Relaxed structures from a DFT study of interstitial H in amorphous In-Ga-Zn oxide (In:Ga:Zn = 1:2:1)

They can include metastable forms and reference structures, such as a clean host or a free molecule. Learned potentials proposed many of the starting structures, and made any amorphous part.

A periodic cell (Ga36HIn18O99Zn18, charge +1), relaxed in HSE06:
172
Lattice="12.8322 0 0 0 12.8322 0 0 0 12.8322" pbc="T T T"
Ga 2.218 12.147 0.015
Zn 7.509 1.435 0.068
Zn 2.197 2.303 0.09
O 6.72 7.95 0.181
O 9.496 7.023 0.44
O 11.816 8.985 0.351
O 8.752 10.121 0.456
O 10.628 12.545 0.632
O 4.554 0.124 0.726
O 5.83 10.303 0.687
O 7.728 12.47 0.718
Ga 10.045 2.742 0.841
O 4.223 8.028 0.83
O 6.355 2.685 0.996
O 1.622 3.802 1.037
O 4.34 5.248 1.033
O 12.322 5.749 0.956
O 1.445 7.733 1.206
O 2.896 10.736 1.16
In 12.484 0.303 1.346
O 1.689 0.695 1.378
O 11.78 2.421 1.375
Ga 7.347 9.359 1.383
O 7.328 5.468 1.544
Ga 12.749 4.023 1.612
Ga 4.598 11.319 1.597
Ga 9.24 11.697 1.576
In 5.595 6.768 1.926
Zn 5.047 1.575 1.996
Ga 2.231 9.246 2.032
Ga 11.837 9.469 2.106
Ga 7.317 3.744 2.172
O 8.963 2.86 2.345
Zn 3.172 4.242 2.275
Zn 8.841 6.55 2.264
O 7.361 7.985 2.712
O 10.543 10.682 2.665
O 3.69 2.517 2.896
In 0.315 6.617 2.854
O 0.65 9.842 2.88
O 7.552 10.529 2.945
O 8.772 0.089 3.005
O 11.473 7.915 3.042
Zn 2.134 1.399 3.17
O 12.306 4.696 3.339
O 2.089 5.428 3.436
O 4.817 11.109 3.419
O 12.302 12.776 3.389
H 11.263 2.927 3.474
O 3.249 8.694 3.474
O 5.965 0.77 3.693
Ga 7.235 12.188 3.744
O 6.551 3.718 3.815
O 4.914 6.16 3.797
Ga 9.257 1.586 3.914
O 0.672 2.376 4.009
O 9.584 6.077 3.953
Ga 7.572 9.123 4.196
Ga 11.186 11.521 4.197
O 10.837 2.597 4.287
Zn 3.095 6.854 4.344
Ga 10.395 7.648 4.498
Ga 4.378 9.553 4.623
Ga 12.228 1.239 4.722
O 2.388 0.296 4.775
Zn 10.764 4.765 4.759
Zn 0.571 9.363 4.825
In 1.177 4.166 4.903
Ga 5.913 5.121 4.895
O 0.864 7.393 4.908
In 4.324 12.592 4.864
O 9.126 8.859 5.037
O 10.364 0.155 5.072
Ga 6.253 2.183 5.053
O 8.095 1.926 5.301
O 6.098 9.086 5.28
O 11.768 10.353 5.45
O 7.515 11.727 5.488
O 12.422 4.98 6.043
O 3.846 7.965 5.972
O 4.118 10.796 5.963
O 5.657 3.695 6.085
O 6.644 6.371 6.064
O 5.141 1.062 6.223
O 11.133 7.5 6.163
O 2.7 5.366 6.302
O 12.734 0.817 6.425
Ga 1.758 0.948 6.408
O 2.039 2.776 6.441
O 9.549 4.416 6.532
Ga 12.792 6.788 6.507
O 1.318 9.866 6.609
In 9.221 12.237 6.637
Ga 5.571 7.722 6.755
Zn 8.925 2.664 6.936
Zn 6.769 10.57 6.889
Zn 9.754 8.81 6.955
Zn 8.235 5.798 7.066
Ga 2.828 7.006 7.223
Ga 2.787 10.719 7.211
Ga 2.818 3.994 7.507
O 2.518 12.517 7.53
Zn 11.202 4.507 7.564
O 8.694 10.436 7.624
In 12.464 10.434 7.6
O 9.293 1.066 7.902
Ga 5.919 3.599 7.896
O 1.163 7.11 7.929
Ga 5.256 0.593 8.023
O 10.969 11.836 7.993
O 8.76 7.406 8.066
O 6.287 8.914 8.052
O 4.396 6.869 8.216
O 6.065 11.808 8.247
In 11.717 0.858 8.407
O 6.553 1.925 8.365
O 7.158 4.794 8.435
O 11.12 9.116 8.542
O 11.628 2.961 8.583
O 4.252 3.685 8.567
O 11.702 6.015 8.627
O 3.349 9.979 8.814
O 0.903 1.371 9.01
O 1.798 4.314 9.12
Zn 5.224 10.382 9.227
Ga 7.562 8.229 9.269
In 9.822 10.622 9.412
O 4.119 0.724 9.458
Ga 0.482 3.035 9.464
In 10.382 7.308 9.541
O 0.566 11.31 9.451
In 8.002 1.144 9.644
In 2.187 12.723 9.675
O 8.889 3.02 9.818
In 0.451 5.905 9.93
Ga 4.769 6.942 9.992
Ga 7.942 4.559 10.062
Zn 3.522 3.969 10.331
O 6.55 7.166 10.344
O 8.984 8.863 10.397
O 11.256 1.015 10.531
Ga 2.64 9.654 10.518
O 9.143 5.884 10.557
O 8.794 12.206 10.558
In 10.703 3.056 10.792
O 12.613 3.967 10.874
O 6.106 10.048 10.911
O 3.941 8.374 11
O 4.109 5.642 11.065
Ga 12.775 10.825 11.147
O 6.58 0.706 11.242
O 0.964 9.249 11.216
O 10.938 10.883 11.189
O 2.991 11.306 11.234
O 11.665 7.026 11.311
In 4.527 0.95 11.482
O 1.439 6.629 11.548
O 6.948 4.582 11.6
O 2.372 0.848 11.671
Ga 10.289 12.784 11.665
O 3.98 2.927 11.895
In 7.184 11.473 11.874
In 7.783 6.42 12.137
O 9.366 1.721 12.294
Ga 5.263 8.934 12.277
Zn 10.068 9.12 12.284
Ga 0.305 7.881 12.388
Zn 5.367 4.111 12.584
O 10.242 4.219 12.566
O 0.406 11.793 12.637
Ga 10.888 5.946 12.657
In 3.091 6.535 12.726

A periodic cell (Ga36HIn18O99Zn18, charge -1), relaxed in r2SCAN:
172
Lattice="12.8322 0 0 0 12.8322 0 0 0 12.8322" pbc="T T T"
Ga 2.238 12.155 0.003
Zn 7.537 1.486 0.099
Zn 2.126 2.329 0.061
O 6.727 8.007 0.184
O 11.837 9.091 0.287
O 9.476 7.07 0.437
O 8.755 10.144 0.423
O 10.633 12.442 0.568
O 4.538 0.154 0.72
O 12.376 6.304 0.745
O 5.85 10.361 0.683
O 7.726 12.512 0.748
Ga 10.08 2.777 0.892
O 4.261 8.101 0.854
O 6.34 2.717 1.009
O 4.308 5.279 1.04
O 1.502 3.708 1.143
O 2.921 10.761 1.15
O 1.579 7.76 1.21
In 12.473 0.126 1.366
O 1.673 0.655 1.382
O 11.737 2.183 1.429
Ga 7.362 9.391 1.381
O 7.293 5.505 1.603
Ga 4.613 11.358 1.61
Ga 9.248 11.689 1.569
Zn 5.048 1.6 1.993
In 5.583 6.817 1.975
Ga 2.25 9.287 2.033
Ga 11.834 9.453 2.074
Ga 0.054 3.402 2.213
Ga 7.255 3.781 2.233
Zn 3.149 4.24 2.241
Zn 8.84 6.577 2.262
O 8.939 2.941 2.355
In 0.306 6.57 2.702
O 7.383 8.044 2.721
O 10.596 10.711 2.66
O 3.661 2.513 2.863
O 0.647 9.873 2.851
O 7.59 10.601 2.915
O 8.876 0.126 2.953
Zn 2.173 1.32 3.146
O 11.495 7.926 3.055
O 12.184 4.771 3.192
O 2.072 5.413 3.417
O 4.781 11.119 3.429
O 12.403 12.787 3.441
O 3.196 8.752 3.526
O 5.964 0.77 3.672
Ga 7.327 12.286 3.723
Ga 9.376 1.647 3.835
O 0.669 2.493 3.817
O 4.87 6.291 3.822
O 6.4 3.688 3.852
O 9.572 6.055 3.926
Ga 7.585 9.209 4.199
Ga 11.283 11.493 4.217
Zn 3.019 6.9 4.349
O 10.784 2.615 4.469
Ga 10.397 7.604 4.49
Zn 10.701 4.598 4.598
Ga 4.377 9.582 4.642
Ga 12.126 1.352 4.67
O 2.418 0.352 4.796
Zn 0.603 9.294 4.795
O 0.88 7.355 4.926
In 4.378 12.642 4.884
In 1.206 4.252 4.963
Ga 5.623 5.049 4.992
O 9.145 8.872 5.009
O 10.428 0.052 5.075
Ga 6.367 2.175 5.077
O 8.138 1.603 5.179
O 6.1 9.089 5.276
O 11.842 10.291 5.446
O 7.476 11.663 5.435
H 4.449 4.233 5.642
O 12.381 4.969 5.992
O 3.808 8.05 6.008
O 4.178 10.846 5.996
O 6.499 6.305 6.115
O 11.115 7.522 6.162
O 5.146 1.181 6.255
Ga 1.753 0.993 6.425
O 12.741 0.961 6.354
O 2.074 2.832 6.397
O 6.786 3.502 6.364
O 2.51 5.506 6.356
O 9.496 4.472 6.484
Ga 12.742 6.76 6.536
O 1.37 9.841 6.591
In 9.155 12.304 6.58
Zn 8.711 2.735 6.723
Ga 5.525 7.717 6.761
Zn 9.725 8.826 6.918
Zn 6.716 10.564 6.87
Zn 8.117 5.73 7.053
Ga 2.807 10.733 7.208
Ga 2.742 7.156 7.261
Ga 2.877 4.085 7.446
Zn 11.115 4.486 7.478
O 2.484 12.524 7.523
In 12.482 10.426 7.575
O 8.655 10.468 7.588
O 9.245 1.163 7.828
O 10.972 11.865 7.949
Ga 6.051 3.596 8.008
O 1.083 7.226 7.99
O 8.713 7.401 8.025
Ga 5.231 0.637 8.064
O 6.245 8.925 8.054
O 4.316 6.893 8.236
O 6.022 11.83 8.216
In 11.632 0.941 8.296
O 4.31 3.724 8.477
O 11.692 6.001 8.519
O 11.093 9.128 8.489
O 11.639 3.017 8.559
O 7.069 4.963 8.639
O 6.449 1.916 8.663
O 3.348 9.965 8.814
O 0.882 1.377 8.935
O 1.85 4.335 9.074
Ga 7.549 8.244 9.244
Zn 5.204 10.411 9.229
Ga 0.512 3.066 9.391
In 9.811 10.643 9.36
O 4.046 0.734 9.463
In 10.363 7.301 9.464
O 0.59 11.217 9.466
In 8.069 1.173 9.666
In 2.123 12.716 9.686
O 8.934 3.057 9.857
In 0.434 5.963 9.881
Ga 4.779 6.948 9.989
Ga 7.979 4.573 10.146
Zn 3.529 3.997 10.271
O 6.542 7.234 10.382
O 8.967 8.885 10.364
O 11.227 1.024 10.468
Ga 2.613 9.644 10.522
O 9.189 5.897 10.618
O 8.795 12.214 10.555
In 10.762 3.082 10.823
O 12.675 3.979 10.836
O 6.084 10.092 10.903
O 3.931 8.366 11.024
O 4.186 5.624 11.079
O 10.938 10.871 11.134
O 11.641 7.055 11.177
Ga 12.768 10.707 11.174
O 3.002 11.308 11.226
O 6.589 0.735 11.293
O 0.981 9.171 11.259
In 4.529 0.996 11.473
O 1.479 6.602 11.502
Ga 10.316 12.778 11.631
O 2.347 0.874 11.669
O 6.998 4.582 11.702
O 3.943 2.975 11.872
In 7.169 11.516 11.896
In 7.768 6.476 12.146
Zn 10.08 9.158 12.235
O 9.404 1.749 12.329
Ga 5.268 8.979 12.275
Ga 0.259 7.736 12.477
Zn 5.338 4.167 12.571
O 10.361 4.239 12.628
Ga 10.876 6.009 12.605
O 0.431 11.763 12.598
In 3.118 6.625 12.703

A periodic cell (Ga36HIn18O99Zn18, charge -1), relaxed in HSE06:
172
Lattice="12.8322 0 0 0 12.8322 0 0 0 12.8322" pbc="T T T"
Ga 2.227 12.151 0
Zn 7.539 1.475 0.103
Zn 2.139 2.314 0.081
O 6.744 8.022 0.169
O 11.836 9.09 0.302
O 8.764 10.135 0.445
O 9.461 7.019 0.457
O 10.639 12.434 0.563
O 4.545 0.145 0.719
O 12.38 6.316 0.741
O 5.845 10.355 0.695
O 7.739 12.497 0.736
O 4.283 8.073 0.831
Ga 10.087 2.784 0.889
O 6.346 2.711 1.017
O 4.283 5.284 1.026
O 1.484 3.696 1.145
O 2.914 10.758 1.147
O 1.579 7.771 1.208
In 12.466 0.13 1.366
O 1.659 0.645 1.381
O 11.732 2.18 1.438
Ga 7.357 9.395 1.383
O 7.253 5.492 1.638
Ga 4.603 11.352 1.61
Ga 9.255 11.684 1.567
Zn 5.058 1.585 2
In 5.566 6.802 1.971
Ga 2.232 9.297 2.043
Ga 11.834 9.447 2.085
Ga 0.047 3.395 2.224
Ga 7.245 3.77 2.249
Zn 3.128 4.245 2.231
O 8.935 2.94 2.344
Zn 8.802 6.557 2.271
In 0.302 6.558 2.689
O 7.354 8.044 2.713
O 10.603 10.711 2.664
O 3.651 2.51 2.822
O 8.878 0.122 2.949
O 0.641 9.884 2.86
O 7.583 10.594 2.931
Zn 2.165 1.329 3.142
O 11.52 7.926 3.073
O 12.171 4.774 3.174
O 2.049 5.407 3.421
O 4.76 11.124 3.428
O 12.396 12.794 3.437
O 3.211 8.751 3.507
O 5.968 0.752 3.686
Ga 7.343 12.281 3.738
Ga 9.371 1.651 3.817
O 0.664 2.501 3.831
O 4.857 6.267 3.809
O 6.396 3.671 3.868
O 9.58 6.057 3.922
Ga 7.577 9.19 4.193
Ga 11.286 11.496 4.215
Zn 3.014 6.905 4.337
O 10.782 2.606 4.451
Ga 10.401 7.596 4.489
Zn 10.703 4.592 4.592
Ga 4.372 9.587 4.636
Ga 12.118 1.348 4.675
O 2.437 0.366 4.791
Zn 0.592 9.303 4.806
O 0.902 7.368 4.922
In 4.38 12.633 4.889
In 1.218 4.246 4.973
Ga 5.616 5.045 4.987
O 9.133 8.844 5.005
O 10.432 0.048 5.077
Ga 6.37 2.162 5.089
O 8.144 1.609 5.162
O 6.093 9.093 5.272
O 11.833 10.304 5.455
O 7.499 11.678 5.45
H 4.464 4.203 5.653
O 12.402 4.98 5.985
O 3.808 8.043 6.002
O 4.145 10.845 5.983
O 6.488 6.298 6.114
O 11.137 7.524 6.152
O 5.152 1.161 6.26
Ga 1.755 0.989 6.411
O 12.745 0.966 6.355
O 2.072 2.828 6.403
O 6.794 3.476 6.379
O 2.529 5.487 6.354
O 9.51 4.467 6.49
Ga 12.769 6.771 6.506
O 1.351 9.869 6.604
In 9.174 12.312 6.585
Zn 8.718 2.73 6.712
Ga 5.524 7.721 6.753
Zn 9.737 8.821 6.912
Zn 6.744 10.567 6.875
Zn 8.112 5.717 7.055
Ga 2.797 10.743 7.215
Ga 2.751 7.136 7.25
Ga 2.877 4.073 7.453
Zn 11.136 4.503 7.476
O 2.479 12.535 7.525
In 12.473 10.436 7.581
O 8.681 10.48 7.585
O 9.231 1.158 7.833
Ga 6.054 3.579 8.014
O 1.092 7.203 7.969
O 8.73 7.394 8.021
O 6.262 8.921 8.042
O 10.981 11.88 7.961
Ga 5.234 0.622 8.07
O 4.319 6.914 8.235
O 6.011 11.814 8.207
In 11.651 0.939 8.312
O 11.644 3.009 8.545
O 4.315 3.725 8.475
O 11.093 9.138 8.489
O 7.081 4.935 8.645
O 11.689 5.998 8.555
O 6.442 1.902 8.679
O 3.339 9.975 8.816
O 0.871 1.373 8.969
O 1.849 4.328 9.073
Ga 7.564 8.234 9.225
Zn 5.205 10.398 9.227
Ga 0.508 3.069 9.381
In 9.814 10.651 9.355
O 4.054 0.706 9.473
In 10.37 7.309 9.469
O 0.587 11.235 9.461
In 8.073 1.179 9.666
In 2.127 12.72 9.688
O 8.928 3.054 9.899
In 0.427 5.956 9.894
Ga 4.777 6.968 9.986
Ga 7.979 4.577 10.162
Zn 3.543 4.011 10.269
O 8.97 8.896 10.342
O 6.54 7.254 10.365
O 11.213 1.036 10.472
Ga 2.606 9.647 10.521
O 9.175 5.917 10.607
O 8.794 12.223 10.555
In 10.769 3.083 10.819
O 12.668 3.982 10.817
O 6.07 10.121 10.919
O 3.937 8.386 11.017
O 4.17 5.649 11.064
O 10.941 10.878 11.123
O 11.63 7.06 11.186
O 0.97 9.181 11.248
Ga 12.774 10.727 11.163
O 2.971 11.308 11.222
O 6.585 0.734 11.296
In 4.529 0.997 11.474
O 1.474 6.618 11.496
Ga 10.301 12.797 11.638
O 2.365 0.869 11.676
O 6.992 4.627 11.709
O 3.962 2.973 11.86
In 7.161 11.53 11.892
In 7.776 6.51 12.123
Zn 10.103 9.222 12.221
O 9.407 1.744 12.346
Ga 5.279 8.982 12.274
Ga 0.255 7.746 12.476
Zn 5.343 4.165 12.586
O 10.389 4.231 12.615
Ga 10.877 6.01 12.615
O 0.422 11.775 12.594
In 3.115 6.634 12.688

A periodic cell (Ga36HIn18O99Zn18, charge -1), relaxed in r2SCAN:
172
Lattice="12.8322 0 0 0 12.8322 0 0 0 12.8322" pbc="T T T"
Zn 7.49 1.548 0.125
Zn 2.068 2.318 0.066
O 6.56 8.025 0.207
O 11.851 9.049 0.348
O 9.406 7.11 0.379
O 8.678 10.17 0.418
O 4.742 0.213 0.485
O 12.278 6.266 0.634
O 10.515 12.396 0.593
O 5.784 10.456 0.817
O 7.707 12.592 0.819
Ga 10.078 2.785 0.908
O 4.112 8.24 0.947
O 6.256 2.772 1.025
O 4.283 5.394 1.025
O 1.535 3.689 1.235
O 1.552 7.725 1.187
O 2.957 10.831 1.174
In 12.345 0.063 1.328
O 1.501 0.701 1.301
O 11.712 2.149 1.45
Ga 7.285 9.44 1.394
O 7.252 5.557 1.556
Ga 9.172 11.673 1.69
Ga 4.541 11.642 1.775
Zn 4.916 1.61 2.035
In 5.544 6.886 1.978
Ga 2.453 9.215 1.968
Ga 12.04 9.427 2.128
Ga 7.235 3.83 2.185
Zn 3.164 4.299 2.23
Zn 8.798 6.6 2.223
O 8.908 2.971 2.341
Ga 0.099 3.25 2.295
In 0.327 6.392 2.474
H 3.991 2.983 2.745
O 7.326 8.07 2.733
O 10.779 10.71 2.652
O 3.698 0.24 2.807
O 0.855 9.812 2.909
O 7.838 10.601 2.896
O 8.809 0.143 3.091
O 12.183 4.689 3.148
Zn 1.798 0.673 3.24
O 11.799 7.886 3.173
O 2.054 5.464 3.434
O 3.383 8.779 3.526
O 5.268 11.093 3.515
O 12.518 12.797 3.457
O 6.096 0.961 3.677
Ga 7.16 12.217 3.726
O 9.639 6.078 3.847
O 4.85 6.169 3.82
Ga 9.197 1.739 3.864
O 0.709 2.43 3.902
O 6.611 3.808 3.891
Ga 7.699 9.223 4.203
Ga 11.414 11.445 4.24
Zn 3.064 6.949 4.333
O 10.711 2.584 4.491
Zn 10.729 4.569 4.526
Ga 10.524 7.575 4.458
Ga 12.055 1.323 4.747
Ga 4.57 9.603 4.666
In 4.251 12.662 4.776
Ga 5.868 5.161 4.942
O 9.288 8.868 4.947
Zn 0.762 9.226 4.859
O 2.219 0.2 5.044
In 1.302 4.212 5.025
Ga 6.284 2.206 5.109
O 10.526 12.82 5.096
O 6.265 9.106 5.345
O 8.096 1.889 5.359
O 1.246 7.381 5.444
O 11.969 10.24 5.463
O 7.537 11.699 5.452
O 12.442 4.948 5.99
O 3.936 8.068 5.97
O 4.217 10.875 5.981
O 5.601 3.713 6.122
O 6.611 6.376 6.127
O 5.106 1.068 6.203
O 11.173 7.478 6.155
O 2.792 5.361 6.312
O 12.659 1.047 6.459
O 2.117 2.793 6.487
O 9.503 4.439 6.492
Ga 1.673 0.982 6.605
In 9.24 12.217 6.572
Ga 12.734 6.709 6.726
O 1.444 9.806 6.694
Zn 9.014 2.655 6.88
Ga 5.542 7.715 6.855
Zn 9.8 8.82 6.885
Zn 6.736 10.598 6.866
Ga 2.671 7.149 7.042
Zn 8.231 5.785 7.062
Ga 2.875 10.747 7.218
Zn 11.181 4.427 7.448
Ga 2.911 4.035 7.555
O 8.689 10.409 7.577
In 12.538 10.394 7.615
O 2.491 12.498 7.637
O 9.342 1.056 7.881
Ga 5.95 3.633 7.931
Ga 5.246 0.616 7.999
O 8.744 7.421 8
O 10.999 11.794 7.974
O 1.182 7.066 8.121
O 6.249 8.969 8.096
O 4.292 6.928 8.201
O 6.574 1.937 8.307
O 6.119 11.86 8.27
In 11.63 0.871 8.388
O 7.171 4.838 8.49
O 11.695 5.993 8.467
O 11.119 9.095 8.492
O 11.597 2.981 8.603
O 4.303 3.715 8.664
O 3.403 9.991 8.841
O 0.893 1.358 8.947
O 1.812 4.297 9.116
Ga 7.568 8.268 9.215
Zn 5.236 10.47 9.274
O 4.116 0.755 9.447
Ga 0.477 3.029 9.437
In 9.799 10.615 9.383
In 10.359 7.303 9.453
O 0.574 11.22 9.494
In 8 1.141 9.609
In 2.158 12.701 9.727
O 8.902 3.02 9.837
In 0.44 5.936 9.88
Ga 4.742 7.021 9.959
Ga 7.959 4.552 10.115
O 6.54 7.216 10.298
Zn 3.437 4.079 10.376
O 8.944 8.866 10.353
O 11.228 0.975 10.537
Ga 2.573 9.639 10.488
O 9.166 5.888 10.6
O 8.741 12.192 10.564
In 10.714 3.035 10.846
O 12.63 3.952 10.865
O 5.989 10.192 11.007
O 4.187 5.7 11.08
O 11.622 7.044 11.123
O 3.897 8.391 11.081
O 6.627 0.882 11.234
O 0.941 9.13 11.218
Ga 12.737 10.682 11.17
O 10.902 10.824 11.168
O 2.931 11.284 11.236
In 4.531 1.098 11.443
O 1.448 6.552 11.522
O 6.944 4.625 11.643
O 2.327 0.877 11.658
Ga 10.209 12.769 11.662
O 3.867 3.039 11.945
In 7.052 11.63 11.996
In 7.675 6.553 12.084
Zn 10.078 9.225 12.338
O 9.387 1.754 12.35
Ga 0.217 7.715 12.432
Ga 5.137 9.153 12.385
Ga 10.764 6.006 12.501
Zn 5.312 4.213 12.586
O 10.288 4.234 12.615
O 0.391 11.683 12.627
In 3.116 6.717 12.654
Ga 2.188 12.145 12.829

A periodic cell (Ga36HIn18O99Zn18, charge -1), relaxed in HSE06:
172
Lattice="12.8322 0 0 0 12.8322 0 0 0 12.8322" pbc="T T T"
Zn 7.493 1.537 0.122
Zn 2.083 2.303 0.08
O 6.573 8.024 0.202
O 9.4 7.073 0.384
O 11.862 9.045 0.365
O 8.695 10.153 0.447
O 4.77 0.204 0.484
O 12.29 6.274 0.628
O 10.522 12.391 0.591
O 5.785 10.446 0.823
O 7.727 12.574 0.793
Ga 10.086 2.794 0.912
O 4.125 8.22 0.93
O 6.271 2.769 1.028
O 4.269 5.4 1.01
O 1.536 3.672 1.243
O 1.557 7.727 1.188
O 2.957 10.825 1.173
In 12.339 0.071 1.329
O 1.492 0.686 1.301
Ga 7.283 9.44 1.396
O 11.714 2.151 1.453
O 7.229 5.546 1.586
Ga 9.176 11.665 1.686
Ga 4.54 11.638 1.773
Zn 4.933 1.599 2.04
In 5.537 6.873 1.97
Ga 2.45 9.213 1.976
Ga 12.049 9.421 2.143
Ga 7.234 3.82 2.198
Zn 3.156 4.316 2.228
Zn 8.776 6.59 2.225
O 8.91 2.969 2.339
Ga 0.1 3.247 2.301
In 0.321 6.387 2.464
H 3.988 2.982 2.744
O 7.308 8.069 2.728
O 10.795 10.71 2.655
O 3.703 0.233 2.805
O 0.862 9.804 2.922
O 7.835 10.594 2.907
O 8.805 0.138 3.08
O 12.175 4.69 3.123
Zn 1.802 0.673 3.235
O 11.813 7.88 3.18
O 2.031 5.465 3.444
O 3.405 8.771 3.509
O 5.265 11.097 3.516
O 12.51 12.808 3.454
O 6.097 0.944 3.687
Ga 7.17 12.208 3.74
O 4.847 6.146 3.807
O 9.652 6.08 3.84
Ga 9.197 1.73 3.856
O 0.703 2.443 3.913
O 6.595 3.79 3.893
Ga 7.695 9.206 4.196
Ga 11.414 11.454 4.24
Zn 3.071 6.95 4.329
O 10.708 2.575 4.486
Zn 10.732 4.563 4.509
Ga 10.532 7.569 4.46
Ga 4.569 9.608 4.661
Ga 12.055 1.325 4.752
In 4.253 12.661 4.77
Ga 5.86 5.147 4.939
O 9.277 8.841 4.945
Zn 0.755 9.237 4.883
O 2.232 0.217 5.037
In 1.305 4.213 5.034
Ga 6.282 2.193 5.111
O 10.522 12.82 5.096
O 8.096 1.895 5.343
O 6.263 9.116 5.339
O 1.267 7.396 5.469
O 11.963 10.26 5.471
O 7.555 11.716 5.465
O 12.456 4.962 5.986
O 3.941 8.059 5.963
O 4.172 10.875 5.957
O 5.613 3.701 6.125
O 6.599 6.366 6.121
O 11.198 7.493 6.147
O 5.103 1.057 6.203
O 2.79 5.35 6.318
O 12.658 1.04 6.462
O 2.097 2.796 6.497
O 9.51 4.437 6.503
Ga 1.67 0.983 6.591
In 9.254 12.224 6.58
Ga 12.75 6.717 6.727
O 1.42 9.838 6.713
Ga 5.541 7.713 6.848
Zn 9.026 2.648 6.855
Zn 9.809 8.817 6.882
Zn 6.761 10.596 6.866
Ga 2.677 7.14 7.038
Zn 8.219 5.774 7.066
Ga 2.861 10.763 7.224
Zn 11.191 4.45 7.448
Ga 2.894 4.031 7.565
O 8.711 10.421 7.575
In 12.524 10.409 7.627
O 2.48 12.515 7.641
O 9.333 1.058 7.882
Ga 5.944 3.613 7.931
Ga 5.24 0.601 8.001
O 8.759 7.41 7.995
O 11 11.809 7.99
O 1.194 7.048 8.124
O 6.264 8.96 8.084
O 4.296 6.943 8.198
O 6.56 1.92 8.323
O 6.094 11.84 8.252
In 11.633 0.876 8.401
O 7.169 4.81 8.491
O 11.703 6.01 8.474
O 11.118 9.106 8.495
O 11.592 2.979 8.585
O 4.296 3.709 8.653
O 3.392 10 8.84
O 0.869 1.356 8.987
O 1.805 4.289 9.124
Ga 7.581 8.256 9.196
Zn 5.236 10.452 9.269
Ga 0.461 3.037 9.428
In 9.799 10.62 9.384
O 4.119 0.731 9.46
In 10.366 7.311 9.454
O 0.57 11.235 9.493
In 8.004 1.149 9.61
In 2.155 12.71 9.73
O 8.889 3.019 9.877
In 0.44 5.941 9.882
Ga 4.742 7.033 9.954
Ga 7.953 4.56 10.12
O 6.539 7.232 10.287
O 8.944 8.872 10.328
Zn 3.456 4.082 10.372
O 11.207 0.992 10.54
Ga 2.57 9.641 10.486
O 9.154 5.902 10.581
O 8.742 12.202 10.562
In 10.71 3.04 10.846
O 12.606 3.969 10.84
O 5.975 10.212 11.018
O 4.17 5.718 11.066
O 11.615 7.046 11.126
O 3.903 8.404 11.073
O 6.626 0.876 11.227
O 0.935 9.14 11.21
Ga 12.741 10.697 11.162
O 10.905 10.826 11.16
O 2.904 11.284 11.232
In 4.533 1.087 11.447
O 1.446 6.568 11.516
O 6.938 4.665 11.643
O 2.343 0.865 11.671
Ga 10.192 12.789 11.671
O 3.888 3.027 11.932
In 7.036 11.642 11.987
In 7.686 6.579 12.061
Zn 10.107 9.268 12.346
O 9.393 1.757 12.369
Ga 0.219 7.723 12.43
Ga 5.148 9.146 12.386
Ga 10.773 6.007 12.507
Zn 5.321 4.206 12.599
O 10.308 4.231 12.609
In 3.116 6.723 12.641
O 0.378 11.69 12.627
Ga 2.174 12.132 12.827
